Relaxed structures from a DFT study of an O vacancy near the interface of Al2O3 on Si(001)

They can include metastable forms and reference structures, such as a clean host or a free molecule. Learned potentials proposed many of the starting structures, and made any amorphous part.

A reaction's end (Al54H6O92Si104, charge +2), relaxed in r2SCAN:
256
Lattice="10.8885 0 0 0 10.8885 0 0.0498 0.3116 31.9149" pbc="T T T"
O 4.082 7.13 0.064
Si 8.382 2.565 0.522
Si 0.248 5.356 0.465
Si 5.141 5.957 0.518
Si 6.039 10.418 0.481
Si 10.702 0.418 0.64
Si 2.61 3.248 0.562
Si 3.084 8.294 0.649
Si 7.78 8.771 0.592
Si 1.432 6.988 1.744
Si 6.882 1.341 1.817
Si 1.457 1.597 1.838
Si 9.632 4.141 1.815
Si 6.854 6.992 1.798
Si 4.102 4.382 1.932
Si 9.517 9.693 1.857
Si 4.343 9.689 1.972
Si 2.871 0.202 3.147
Si 5.523 2.857 3.085
Si 8.265 5.595 3.089
Si 0.067 8.319 3.121
Si 8.232 0.14 3.309
Si 0.061 2.855 3.27
Si 2.719 5.679 3.272
Si 5.58 8.273 3.331
Si 4.181 1.558 4.533
Si 6.891 4.231 4.458
Si 9.597 6.961 4.5
Si 1.455 9.702 4.466
Si 9.607 1.502 4.619
Si 1.411 4.257 4.593
Si 4.141 6.969 4.617
Si 6.915 9.649 4.656
Si 0.111 0.13 5.906
Si 5.521 0.177 5.919
Si 2.807 2.89 5.913
Si 8.227 2.903 5.902
Si 0.052 5.624 5.919
Si 5.535 5.568 5.886
Si 2.785 8.366 5.909
Si 8.287 8.29 5.956
Si 1.452 1.508 7.261
Si 6.887 1.532 7.27
Si 4.176 4.236 7.258
Si 9.589 4.253 7.263
Si 6.886 6.932 7.264
Si 1.439 6.983 7.258
Si 4.158 9.704 7.265
Si 9.65 9.671 7.276
Si 2.807 0.157 8.643
Si 8.272 0.16 8.618
Si 0.068 2.873 8.617
Si 5.523 2.889 8.638
Si 2.816 5.607 8.613
Si 8.246 5.597 8.649
Si 5.525 8.324 8.617
Si 0.102 8.327 8.653
Si 1.436 4.243 9.95
Si 4.164 1.524 9.972
Si 9.609 1.518 10.002
Si 6.896 4.233 9.989
Si 4.178 6.955 9.98
Si 9.614 6.972 9.978
Si 1.462 9.679 10.002
Si 6.909 9.685 9.96
Si 5.572 0.194 11.316
Si 2.772 2.866 11.33
Si 0.082 5.605 11.335
Si 0.097 0.149 11.368
Si 8.229 2.876 11.384
Si 5.571 5.619 11.361
Si 2.811 8.296 11.364
Si 8.261 8.327 11.36
Si 4.196 4.2 12.606
Si 4.225 9.695 12.596
Si 1.421 1.526 12.73
Si 9.587 4.281 12.682
Si 1.429 6.931 12.722
Si 6.952 6.956 12.749
Si 9.623 9.678 12.713
Si 6.878 1.522 12.766
Si 2.864 5.522 13.986
Si 5.592 8.421 14.021
Si 2.879 11.001 13.984
Si 8.298 0.16 14.113
Si 5.457 2.909 14.111
Si 10.871 2.916 14.073
Si 0.031 8.271 14.118
Si 8.302 5.589 14.193
Si 4.211 6.986 15.197
Si 1.518 4.144 15.336
Si 1.469 9.683 15.293
Si 4.151 1.443 15.446
Si 9.492 1.633 15.533
Si 6.832 4.259 15.49
Si 6.949 9.704 15.47
Si 9.648 6.933 15.638
Si 0.475 0.561 16.43
Si 2.205 2.218 16.583
Si 2.729 8.154 16.568
Si 6.032 0.642 16.681
Si 5.71 5.974 16.664
Si 0.597 5.778 16.751
Si 7.608 2.504 16.874
Si 8.018 8.156 16.987
O 1.626 7.021 17.053
O 6.841 7.032 17.234
H 4.623 2.91 17.669
O 3.616 8.745 17.745
H 4.959 5.484 17.833
H 0.241 0.199 17.862
O 2.197 2.308 18.237
H 4.917 3.379 18.168
O 0.547 5.021 18.191
O 5.902 0.372 18.267
O 8.529 8.786 18.354
O 7.532 2.715 18.518
Al 1.07 3.595 19.326
Al 1.712 0.836 19.397
Al 7.114 0.953 19.439
O 1.781 9.961 19.431
O 8.839 0.522 19.477
Al 3.439 8.727 19.475
O 0.372 1.989 19.74
O 2.496 4.633 19.745
O 7.829 5.514 19.824
Al 1.179 6.031 19.82
O 5.464 4.66 19.946
O 5.247 7.694 19.871
O 2.223 7.518 20.03
Al 8.637 9.572 19.953
O 10.679 7.154 20.107
Al 7.212 3.727 20.215
Al 6.223 6.256 20.154
Al 0.831 8.719 20.437
O 6.025 1.948 20.463
O 0.127 4.653 20.521
O 4.36 9.909 20.452
O 7.004 10.252 20.487
O 2.928 1.285 20.596
Al 9.78 1.526 20.594
Al 4.621 0.74 20.732
Al 3.918 4.431 20.743
Al 9.121 6.451 20.69
O 10.203 9.623 20.768
Al 5.84 9.001 20.932
O 8.713 2.883 20.976
O 8.149 8.004 21.046
O 4.106 3.085 21.891
O 6.2 6.457 21.913
O 10.471 0.878 22.072
O 6.827 3.943 22.107
O 3.462 5.571 22.081
Al 2.647 2.07 22.177
Al 10.648 4.449 22.242
O 9.103 5.521 22.226
O 1.342 9.198 22.169
O 1.499 3.398 22.3
O 5.062 0.744 22.433
Al 5.755 2.48 22.474
Al 10.565 9.986 22.54
O 6.108 9.137 22.726
Al 4.732 6.496 22.849
Al 8.177 8.343 22.843
Al 8.333 3.088 22.864
O 7.362 1.63 23.032
Al 2.256 4.766 23.105
O 0.782 5.718 23.093
Al 6.663 10.893 23.059
Al 7.209 5.502 23.169
O 9.975 8.267 23.177
O 1.942 1.004 23.346
O 10.067 3.11 23.329
O 3.953 7.962 23.28
O 8.301 10.107 23.283
Al 2.403 8.752 23.461
Al 0.21 1.639 23.657
Al 10.884 7.022 24.032
O 7.654 7.107 23.991
O 5.481 5.554 24.109
O 5.376 2.775 24.236
O 7.992 4.292 24.308
Al 4.937 9.196 24.317
O 10.626 10.789 24.286
O 2.992 4.075 24.514
O 3.208 9.863 24.607
O 1.444 7.871 24.66
O 5.842 10.751 24.714
Al 4.733 4.24 24.909
Al 9.023 10.412 24.892
Al 2.12 0.422 25.089
Al 5.064 1.352 25.201
O 0.921 1.995 25.405
O 10.22 6.129 25.386
O 3.394 1.531 25.611
Al 8.823 5.061 25.624
Al 7.317 7.646 25.675
O 5.604 8.206 25.658
O 8.508 8.982 25.766
Al 2.228 3.109 25.938
O 8.493 0.561 26.238
Al 1.9 8.361 26.328
O 1.406 10.16 26.427
O 1.757 4.89 26.539
O 7.657 6.069 26.483
O 5.778 1.95 26.713
O 4.457 4.399 26.654
O 9.823 4.261 26.891
O 3.357 7.372 26.887
Al 0.238 5.685 26.974
Al 7.3 1.331 27.244
Al 3.223 5.618 27.229
O 0.672 7.476 27.246
Al 8.165 9.715 27.418
Al 5.096 8.069 27.451
O 2.769 2.779 27.671
O 7.138 8.27 27.688
Al 0.356 10.859 27.704
Al 4.632 2.838 27.779
Al 9.635 2.98 28.028
O 9.894 9.715 28.007
O 7.929 2.63 28.209
Al 7.511 6.581 28.209
O 10.55 1.502 28.348
O 5.584 6.53 28.349
O 7.011 10.852 28.289
O 4.598 9.415 28.382
Al 10.56 8.121 28.56
O 9.29 6.948 28.651
O 0.458 5.33 28.818
O 4.363 1.331 28.922
Al 2.63 1.572 28.931
O 1.733 10.949 28.901
O 5.532 3.741 29.044
O 3.209 5.24 29.056
Al 5.379 10.731 29.138
O 7.888 5.188 29.304
Al 7.217 3.603 29.543
Al 4.951 5.365 29.476
Al 9.688 5.437 29.638
O 9.899 3.519 29.718
Al 1.714 4.481 29.684
O 0.576 8.525 29.93
O 1.589 2.676 29.955
Al 10.799 2.015 30.142
Al 1.405 9.924 30.326
O 5.708 10.86 30.852
O 0.362 0.377 31.006
O 5.558 5.527 31.069
H 8.249 8.71 31.124
O 7.516 3.146 31.166
O 10.198 6.048 31.196
H 3.52 2.983 31.414
O 2.647 9.659 31.457
O 1.595 4.686 31.617
O 9.768 1.944 31.864

A reaction's end (Al54H6O92Si104, charge +2), relaxed in r2SCAN:
256
Lattice="10.8885 0 0 0 10.8885 0 0.0498 0.3116 31.9149" pbc="T T T"
O 4.1 7.102 0.066
Si 0.25 5.354 0.497
Si 5.165 5.939 0.541
Si 6.053 10.399 0.501
Si 8.393 2.546 0.552
Si 2.624 3.235 0.588
Si 7.795 8.754 0.607
Si 10.717 0.4 0.669
Si 3.106 8.268 0.659
Si 6.895 1.318 1.838
Si 9.643 4.124 1.836
Si 1.451 6.975 1.766
Si 6.875 6.974 1.815
Si 1.474 1.579 1.858
Si 4.125 4.363 1.949
Si 9.533 9.671 1.875
Si 4.357 9.668 1.984
Si 5.54 2.836 3.103
Si 8.28 5.578 3.107
Si 0.085 8.302 3.138
Si 2.888 0.182 3.16
Si 8.25 0.12 3.326
Si 0.078 2.839 3.285
Si 2.739 5.659 3.284
Si 5.596 8.255 3.342
Si 4.197 1.537 4.549
Si 6.908 4.211 4.475
Si 9.615 6.941 4.517
Si 1.472 9.686 4.482
Si 9.624 1.484 4.635
Si 1.431 4.239 4.608
Si 4.16 6.95 4.631
Si 6.93 9.627 4.671
Si 0.13 0.114 5.913
Si 5.539 0.153 5.923
Si 2.824 2.87 5.92
Si 8.245 2.884 5.908
Si 0.072 5.604 5.924
Si 5.552 5.55 5.892
Si 2.804 8.346 5.912
Si 8.302 8.268 5.961
Si 1.471 1.489 7.275
Si 6.903 1.51 7.275
Si 4.196 4.216 7.266
Si 9.61 4.233 7.272
Si 6.905 6.91 7.278
Si 1.459 6.965 7.266
Si 4.173 9.681 7.273
Si 9.667 9.651 7.28
Si 2.828 0.135 8.638
Si 8.289 0.139 8.604
Si 0.087 2.855 8.613
Si 5.54 2.865 8.627
Si 2.837 5.59 8.602
Si 8.269 5.574 8.645
Si 0.12 8.31 8.642
Si 5.539 8.302 8.61
Si 1.461 4.228 9.948
Si 4.183 1.503 9.975
Si 9.625 1.492 9.996
Si 6.916 4.203 9.983
Si 4.196 6.933 9.983
Si 9.638 6.956 9.977
Si 1.478 9.659 10.001
Si 6.923 9.666 9.951
Si 0.112 0.131 11.346
Si 5.587 0.168 11.296
Si 2.796 2.85 11.306
Si 0.115 5.595 11.311
Si 5.597 5.586 11.328
Si 2.821 8.273 11.344
Si 8.276 8.31 11.323
Si 8.247 2.843 11.36
Si 4.215 4.187 12.602
Si 9.614 4.258 12.647
Si 4.234 9.674 12.587
Si 1.438 1.515 12.707
Si 1.454 6.912 12.727
Si 6.972 6.933 12.709
Si 9.639 9.65 12.695
Si 6.901 1.485 12.759
Si 5.588 8.349 13.949
Si 2.867 10.987 13.939
Si 0.031 2.927 14.025
Si 2.899 5.509 13.967
Si 5.484 2.871 14.07
Si 8.351 5.589 14.114
Si 0.042 8.256 14.085
Si 8.311 11.009 14.088
Si 4.224 6.972 15.225
Si 1.536 4.164 15.34
Si 1.483 9.658 15.276
Si 4.108 1.454 15.42
Si 6.841 4.301 15.399
Si 6.995 9.559 15.406
Si 9.572 1.594 15.475
Si 9.685 6.894 15.62
H 6.866 1.531 16.222
Si 0.564 0.581 16.401
Si 5.787 0.283 16.546
Si 2.743 8.159 16.544
Si 2.236 2.275 16.59
Si 0.627 5.798 16.725
Si 5.73 5.929 16.652
Si 7.83 2.697 16.779
Si 8.055 8.05 16.927
O 1.659 7.031 17.128
O 6.877 6.945 17.292
O 3.6 8.848 17.716
H 4.998 5.32 17.782
H 0.331 0.247 17.858
O 5.957 0.313 18.131
O 0.546 5.066 18.204
O 2.212 2.385 18.265
O 8.605 8.731 18.279
H 9.444 0.757 18.449
O 7.545 2.646 18.395
O 8.96 0.623 19.278
Al 7.114 0.924 19.293
Al 1.045 3.674 19.322
Al 1.718 0.928 19.369
Al 3.323 8.924 19.415
O 1.766 10.044 19.462
O 0.357 2.056 19.752
O 2.465 4.698 19.801
O 7.878 5.398 19.845
Al 1.219 6.12 19.751
O 5.413 7.719 19.859
Al 8.66 9.237 19.944
O 5.48 4.674 19.961
O 2.245 7.617 20.025
O 10.704 7.202 20.097
Al 7.141 3.676 20.229
Al 6.321 6.262 20.175
O 6.05 1.925 20.328
O 4.423 10.02 20.328
O 7.183 10.229 20.339
O 10.911 4.751 20.527
Al 0.818 8.76 20.46
O 2.901 1.323 20.615
Al 4.611 0.85 20.725
Al 9.822 1.553 20.654
Al 9.262 6.227 20.676
O 10.162 9.663 20.745
Al 3.932 4.466 20.751
Al 5.87 9.091 20.826
O 8.654 2.8 20.962
O 8.227 7.843 21.036
O 4.137 3.07 21.872
O 6.242 6.412 21.94
O 10.475 0.855 22.094
O 6.82 3.904 22.13
O 3.495 5.588 22.104
Al 2.626 2.119 22.189
O 1.517 3.479 22.247
O 1.311 9.22 22.183
Al 10.7 4.445 22.288
O 9.11 5.43 22.282
O 5.128 0.759 22.393
Al 5.762 2.488 22.571
O 6.162 9.157 22.623
Al 10.506 9.966 22.567
Al 8.162 8.293 22.822
Al 8.348 3.094 22.878
Al 4.772 6.518 22.855
O 7.384 1.628 23.082
Al 2.28 4.81 23.125
O 0.797 5.739 23.123
Al 6.694 10.889 23.071
Al 7.214 5.479 23.203
O 9.968 8.237 23.172
O 10.095 3.078 23.316
O 3.971 7.991 23.261
O 8.333 10.081 23.271
O 1.933 1.052 23.361
Al 2.396 8.755 23.46
Al 0.197 1.604 23.713
O 7.648 7.094 24.008
O 5.475 5.546 24.128
Al 10.88 7.024 24.071
O 5.365 2.766 24.289
O 7.995 4.261 24.336
Al 4.92 9.2 24.327
O 10.617 10.77 24.305
O 2.987 4.049 24.511
O 3.203 9.883 24.58
O 1.449 7.879 24.671
O 5.833 10.74 24.692
Al 4.72 4.243 24.942
Al 9.011 10.4 24.914
Al 2.12 0.418 25.114
Al 5.067 1.332 25.252
O 0.916 1.977 25.434
O 10.212 6.11 25.403
O 3.395 1.518 25.624
O 5.593 8.2 25.648
Al 8.82 5.037 25.657
Al 7.308 7.632 25.698
O 8.497 8.971 25.773
Al 2.226 3.1 25.968
O 8.472 0.562 26.233
Al 1.891 8.347 26.357
O 1.409 10.149 26.441
O 1.757 4.879 26.543
O 7.644 6.047 26.494
O 5.78 1.929 26.748
O 4.444 4.389 26.675
O 9.828 4.234 26.906
O 3.351 7.359 26.898
Al 0.236 5.662 27.002
O 0.658 7.459 27.247
Al 7.309 1.322 27.283
Al 3.214 5.606 27.268
Al 8.157 9.694 27.438
Al 5.089 8.056 27.462
O 2.774 2.758 27.683
O 7.126 8.245 27.674
Al 0.362 10.845 27.743
Al 4.631 2.823 27.817
O 9.889 9.699 28
Al 9.638 2.97 28.068
O 7.929 2.626 28.237
Al 7.503 6.559 28.227
O 7.017 10.83 28.305
O 10.54 1.483 28.376
O 5.571 6.518 28.361
O 4.602 9.425 28.36
Al 10.553 8.108 28.57
O 9.283 6.936 28.654
O 0.46 5.322 28.83
O 4.363 1.324 28.948
O 1.745 10.939 28.916
Al 2.627 1.569 28.965
O 5.532 3.74 29.06
O 3.2 5.229 29.08
Al 5.377 10.719 29.166
O 7.892 5.175 29.317
Al 4.944 5.36 29.51
Al 7.212 3.598 29.581
O 9.909 3.518 29.742
Al 1.701 4.484 29.74
Al 9.689 5.431 29.669
O 0.588 8.53 29.911
O 1.581 2.672 29.963
Al 10.795 2.004 30.187
Al 1.419 9.914 30.351
O 5.72 10.839 30.865
O 0.382 0.364 31.026
O 5.588 5.515 31.081
H 8.257 8.7 31.133
O 7.532 3.13 31.187
O 10.223 6.053 31.205
H 3.515 2.985 31.413
O 2.68 9.62 31.445
O 1.599 4.677 31.638
O 9.78 1.925 31.873

A reaction's end (Al54H6O92Si104, charge +2), relaxed in r2SCAN:
256
Lattice="10.8885 0 0 0 10.8885 0 0.0498 0.3116 31.9149" pbc="T T T"
O 1.436 4.231 0.034
O 4.032 7.089 0.109
Si 8.362 2.561 0.543
Si 0.219 5.275 0.506
Si 5.103 5.915 0.524
Si 6.008 10.399 0.486
Si 7.744 8.74 0.617
Si 10.686 0.423 0.665
Si 2.558 3.175 0.653
Si 3.034 8.243 0.709
Si 6.862 1.315 1.827
Si 1.373 6.942 1.781
Si 6.809 6.961 1.822
Si 1.436 1.534 1.923
Si 9.56 4.146 1.864
Si 9.492 9.676 1.863
Si 4.098 4.323 1.954
Si 4.315 9.659 1.992
Si 5.513 2.825 3.121
Si 8.206 5.575 3.144
Si 0.036 8.3 3.148
Si 2.845 0.145 3.207
Si 8.21 0.117 3.325
Si 0.017 2.837 3.295
Si 2.704 5.643 3.281
Si 5.551 8.248 3.358
Si 6.849 4.206 4.509
Si 9.556 6.95 4.528
Si 1.418 9.666 4.513
Si 4.153 1.534 4.564
Si 9.566 1.489 4.646
Si 1.379 4.238 4.609
Si 4.101 6.946 4.637
Si 6.881 9.635 4.676
Si 0.077 0.114 5.936
Si 2.775 2.869 5.938
Si 8.194 2.881 5.944
Si 5.493 5.548 5.922
Si 0.022 5.605 5.943
Si 2.752 8.332 5.949
Si 5.493 0.155 5.956
Si 8.251 8.273 5.989
Si 1.41 1.5 7.287
Si 6.845 1.522 7.309
Si 4.126 4.227 7.29
Si 9.553 4.243 7.291
Si 6.84 6.923 7.292
Si 1.395 6.966 7.294
Si 4.115 9.688 7.294
Si 9.605 9.667 7.303
Si 2.764 0.143 8.671
Si 8.236 0.15 8.656
Si 0.032 2.863 8.65
Si 5.481 2.882 8.672
Si 2.775 5.593 8.652
Si 8.209 5.586 8.676
Si 0.061 8.318 8.683
Si 5.485 8.311 8.652
Si 4.114 1.517 9.996
Si 9.566 1.516 10.038
Si 1.388 4.239 9.984
Si 6.847 4.236 10.021
Si 4.129 6.955 10.017
Si 9.564 6.973 10.003
Si 1.406 9.682 10.036
Si 6.866 9.679 9.989
Si 5.527 0.187 11.337
Si 0.045 0.143 11.418
Si 2.728 2.855 11.354
Si 8.184 2.873 11.413
Si 0.037 5.609 11.358
Si 5.533 5.626 11.399
Si 2.761 8.299 11.397
Si 8.22 8.324 11.392
Si 4.145 4.201 12.62
Si 4.178 9.7 12.625
Si 9.535 4.293 12.698
Si 1.382 1.526 12.767
Si 6.834 1.508 12.788
Si 1.365 6.948 12.753
Si 6.91 6.975 12.795
Si 9.558 9.675 12.767
Si 2.81 5.528 13.983
Si 2.846 11.003 14.022
Si 5.419 2.905 14.106
Si 10.819 2.923 14.078
Si 5.548 8.443 14.061
Si 8.217 0.141 14.171
Si 8.276 5.604 14.22
Si 10.867 8.279 14.173
Si 4.171 6.977 15.189
Si 1.454 4.171 15.332
Si 1.438 9.688 15.334
Si 4.123 1.473 15.474
Si 9.457 1.624 15.532
Si 6.796 4.248 15.471
Si 6.843 9.731 15.585
Si 9.59 6.945 15.709
Si 0.474 0.612 16.434
Si 2.192 2.277 16.555
Si 2.715 8.137 16.577
Si 5.637 5.92 16.651
Si 5.922 0.687 16.81
Si 7.585 2.5 16.848
Si 0.561 5.775 16.775
Si 7.903 8.133 17.037
O 1.653 6.968 17.067
O 6.752 6.971 17.284
O 3.618 8.743 17.738
H 4.851 5.354 17.765
H 0.263 0.313 17.88
H 0.301 9.025 17.9
H 10.559 8.638 17.98
O 2.237 2.368 18.207
O 0.512 5.017 18.222
O 8.367 8.784 18.425
O 5.754 0.558 18.452
O 7.588 2.751 18.492
Al 1.157 3.597 19.309
Al 1.827 0.873 19.384
Al 7.218 1.097 19.433
O 1.82 10.009 19.445
O 8.901 0.561 19.477
Al 3.523 8.676 19.475
O 2.566 4.672 19.655
O 0.471 1.996 19.763
O 7.854 5.586 19.782
Al 1.206 6.043 19.799
O 5.28 7.706 19.801
O 5.508 4.671 19.876
O 2.231 7.53 19.991
Al 8.635 9.658 19.968
Al 6.225 6.265 20.084
O 10.681 7.158 20.103
Al 7.241 3.768 20.193
O 3.159 1.312 20.445
Al 0.861 8.754 20.402
Al 4.841 0.667 20.476
O 6.168 2.075 20.485
O 4.411 9.84 20.477
O 6.978 10.378 20.501
Al 9.87 1.563 20.599
O 0.304 4.627 20.589
Al 9.064 6.615 20.635
Al 3.962 4.451 20.669
O 10.218 9.646 20.773
O 8.777 2.925 20.934
Al 5.932 8.966 20.929
O 8.081 8.13 21.046
O 4.199 3.182 21.861
O 6.182 6.492 21.852
O 3.429 5.578 22.019
O 10.543 0.912 22.095
O 6.894 3.997 22.077
O 1.382 9.161 22.133
Al 3.033 1.848 22.161
Al 10.507 4.629 22.181
O 9.062 5.676 22.156
O 5.02 0.813 22.292
Al 5.809 2.515 22.382
O 1.679 3.095 22.397
Al 10.661 10.004 22.555
O 6.178 9.166 22.724
Al 8.366 3.09 22.834
Al 4.708 6.491 22.792
Al 8.198 8.416 22.87
O 7.369 1.656 22.987
Al 2.264 4.645 23.004
Al 6.68 10.922 23.039
Al 7.222 5.547 23.122
O 0.801 5.653 23.071
O 9.995 8.251 23.136
O 10.115 3.228 23.194
O 3.998 7.994 23.236
O 2.124 0.832 23.265
O 8.357 10.171 23.322
Al 0.533 1.931 23.354
Al 2.43 8.751 23.444
O 5.498 5.565 24.048
Al 0.038 7.015 23.992
O 7.666 7.133 23.96
O 5.345 2.741 24.172
O 8.032 4.317 24.249
Al 4.958 9.183 24.32
O 10.837 10.629 24.3
O 3.013 4.163 24.502
O 1.479 7.831 24.621
O 5.778 10.783 24.639
O 3.186 9.757 24.734
Al 4.767 4.233 24.829
Al 9.195 10.402 24.893
Al 1.994 0.387 25.029
Al 5.008 1.354 25.183
O 0.97 2.093 25.179
O 10.265 6.124 25.357
O 3.338 1.52 25.642
Al 8.87 5.036 25.586
O 5.694 8.239 25.647
Al 7.391 7.648 25.653
Al 2.282 3.106 25.843
O 8.587 8.975 25.754
O 8.57 0.549 26.216
Al 1.991 8.425 26.252
O 7.706 6.054 26.437
O 1.411 10.198 26.472
O 4.51 4.336 26.582
O 1.835 4.857 26.637
O 5.8 1.923 26.662
O 9.862 4.193 26.807
O 3.454 7.412 26.787
Al 0.262 5.721 26.94
Al 3.386 5.684 27.117
Al 7.334 1.309 27.183
O 0.784 7.493 27.217
Al 5.181 8.08 27.43
Al 8.222 9.701 27.401
O 2.723 2.824 27.724
O 7.215 8.246 27.69
Al 4.705 2.835 27.757
Al 0.382 10.818 27.774
Al 9.643 2.942 27.979
O 9.922 9.682 28.027
O 7.934 2.614 28.157
Al 7.588 6.545 28.169
O 7.048 10.84 28.247
O 10.606 1.496 28.323
O 5.628 6.5 28.272
O 4.66 9.4 28.38
O 9.408 6.856 28.538
Al 10.63 8.087 28.53
O 0.477 5.199 28.707
O 4.397 1.32 28.846
Al 1.877 4.161 28.816
O 3.298 5.234 28.889
Al 2.67 1.498 28.964
O 5.587 3.734 29.019
O 1.77 10.895 28.956
Al 5.434 10.721 29.125
O 7.935 5.186 29.293
Al 4.99 5.363 29.438
Al 7.282 3.592 29.531
Al 9.776 5.372 29.618
O 9.856 3.472 29.678
O 1.615 2.674 29.883
O 0.56 8.514 29.943
Al 10.83 2.05 30.157
Al 1.38 9.9 30.39
O 5.702 10.873 30.845
O 0.362 0.399 31.023
O 5.542 5.55 31.045
O 7.515 3.134 31.166
O 10.241 5.98 31.177
H 8.213 8.672 31.15
H 3.427 2.871 31.491
O 2.608 9.629 31.527
O 9.779 1.973 31.894
